Relaxed structures: R-3m SrSn2As2(0001) on R3m MoS2(0001)

4 cells of SrSn2As2(0001) on 7 of MoS2(0001), with [11-20] along [41-50]; the film is strained by −0.6% and −0.6% in the plane and +0.8% along its normal. The learned potential PET-MAD placed the film on the substrate, for up to three pairs of terminations. DFT then relaxed up to 6 Å on each side of the interface, with the rest of the substrate held and the rest of the film rigid, and the same atoms of each slab alone.

The interface (16 As, 28 Mo, 56 S, 16 Sn and 8 Sr atoms), relaxed in r2SCAN+rVV10:
124
Lattice="-1.5888 8.2555 0 -6.3551 -5.5037 0 0 0 53.76" pbc="T T F"
S -6.357 -1.825 6.628
S -3.18 -1.825 6.628
S -4.768 0.927 6.628
S -1.591 0.926 6.628
S -6.357 3.678 6.628
S -3.18 3.678 6.628
S -1.591 6.43 6.628
Mo -4.769 -2.743 8.182
Mo -6.358 0.008 8.182
Mo -3.18 0.008 8.182
Mo -0.003 0.009 8.182
Mo -4.769 2.76 8.182
Mo -1.591 2.76 8.182
Mo -3.18 5.512 8.182
S -6.357 -1.824 9.736
S -3.18 -1.824 9.736
S -4.768 0.928 9.736
S -1.591 0.928 9.736
S -6.357 3.679 9.736
S -3.179 3.679 9.736
S -1.591 6.431 9.736
S -4.766 -2.752 12.771
S -6.355 0 12.771
S -3.178 0 12.771
S 0 0 12.771
S -4.766 2.752 12.771
S -1.589 2.752 12.771
S -3.178 5.504 12.771
Mo -6.355 -3.669 14.325
Mo -4.766 -0.917 14.325
Mo -1.589 -0.917 14.325
Mo -6.355 1.835 14.325
Mo -3.178 1.835 14.325
Mo -4.766 4.586 14.325
Mo -1.589 4.586 14.325
S -4.766 -2.752 15.88
S -6.355 0 15.88
S -3.178 0 15.88
S 0 0 15.88
S -4.766 2.752 15.88
S -1.589 2.752 15.88
S -3.178 5.504 15.88
S -6.355 -3.669 18.974
S -4.766 -0.917 18.974
S -1.589 -0.917 18.974
S -6.355 1.835 18.974
S -3.178 1.835 18.974
S -4.766 4.586 18.974
S -1.589 4.586 18.974
Mo -6.355 -1.835 20.528
Mo -3.178 -1.835 20.528
Mo -4.766 0.917 20.528
Mo -1.589 0.917 20.528
Mo -6.355 3.669 20.528
Mo -3.178 3.669 20.528
Mo -1.589 6.421 20.528
S -6.355 -3.669 22.083
S -4.766 -0.917 22.083
S -1.589 -0.917 22.083
S -6.355 1.835 22.083
S -3.178 1.835 22.083
S -4.766 4.586 22.083
S -1.589 4.586 22.083
S -6.349 -1.833 25.119
S -3.183 -1.84 25.12
S -4.762 0.904 25.119
S -1.585 0.907 25.119
S -6.359 3.665 25.12
S -3.177 3.664 25.101
S -1.585 6.419 25.121
Mo -4.769 -2.759 26.677
Mo -6.353 -0.002 26.677
Mo -3.172 -0.009 26.676
Mo -4.763 2.743 26.659
Mo -1.587 2.75 26.657
Mo -3.18 5.496 26.661
Mo -1.588 8.249 26.677
S -6.362 -1.833 28.229
S -3.178 -1.849 28.233
S -4.754 0.913 28.229
S -1.584 0.924 28.225
S -6.346 3.656 28.229
S -3.177 3.661 28.189
S -1.598 6.412 28.23
Sn -5.506 -3.14 31.491
Sn -2.331 -0.379 31.494
Sn -6.316 1.004 31.495
Sn -3.123 3.761 31.554
As -4.722 -0.841 32.886
As -1.529 1.904 32.91
As -5.519 3.283 32.917
As -2.333 6.059 32.927
Sr -6.303 -5.417 34.89
Sr -3.13 -2.665 34.873
Sr -7.097 -1.291 34.872
Sr -3.92 1.457 34.871
As -5.513 -3.133 36.859
As -2.335 -0.381 36.859
As -6.307 0.995 36.859
As -3.129 3.747 36.859
Sn -4.718 -0.84 38.226
Sn -1.541 1.912 38.226
Sn -5.513 3.288 38.226
Sn -2.335 6.04 38.226
Sn -6.307 -5.426 40.482
Sn -3.129 -2.675 40.482
Sn -7.101 -1.299 40.482
Sn -3.924 1.453 40.482
As -5.513 -3.133 41.85
As -2.335 -0.381 41.85
As -6.307 0.995 41.85
As -3.129 3.747 41.85
Sr -4.72 -0.838 43.836
Sr -1.543 1.913 43.836
Sr -5.514 3.289 43.836
Sr -2.337 6.041 43.836
As -6.309 -5.425 45.773
As -3.131 -2.673 45.773
As -7.103 -1.297 45.773
As -3.926 1.455 45.773
Sn -5.514 -3.135 47.17
Sn -2.336 -0.383 47.17
Sn -6.308 0.993 47.17
Sn -3.131 3.745 47.17

The strained slab of R-3m SrSn2As2(0001) alone (16 As, 16 Sn and 8 Sr atoms), relaxed in r2SCAN+rVV10:
40
Lattice="-1.5888 8.2555 0 -6.3551 -5.5037 0 0 0 28.8" pbc="T T F"
Sn -5.509 -3.125 6.548
Sn -2.331 -0.373 6.548
Sn -6.303 1.003 6.548
Sn -3.126 3.754 6.548
As -4.716 -0.837 7.95
As -1.539 1.915 7.95
As -5.511 3.291 7.95
As -2.333 6.042 7.95
Sr -6.303 -5.417 9.922
Sr -3.125 -2.665 9.922
Sr -7.097 -1.289 9.922
Sr -3.92 1.463 9.922
As -5.511 -3.131 11.903
As -2.333 -0.38 11.903
As -6.305 0.996 11.903
As -3.128 3.748 11.903
Sn -4.716 -0.838 13.27
Sn -1.539 1.914 13.27
Sn -5.511 3.289 13.27
Sn -2.333 6.041 13.27
Sn -6.305 -5.425 15.527
Sn -3.128 -2.673 15.527
Sn -7.1 -1.297 15.527
Sn -3.922 1.455 15.527
As -5.511 -3.131 16.894
As -2.333 -0.38 16.894
As -6.305 0.996 16.894
As -3.128 3.748 16.894
Sr -4.718 -0.837 18.881
Sr -1.541 1.915 18.881
Sr -5.513 3.291 18.881
Sr -2.335 6.043 18.881
As -6.307 -5.423 20.818
As -3.13 -2.671 20.818
As -7.102 -1.295 20.818
As -3.924 1.457 20.818
Sn -5.512 -3.133 22.214
Sn -2.334 -0.381 22.214
Sn -6.306 0.995 22.214
Sn -3.129 3.747 22.214
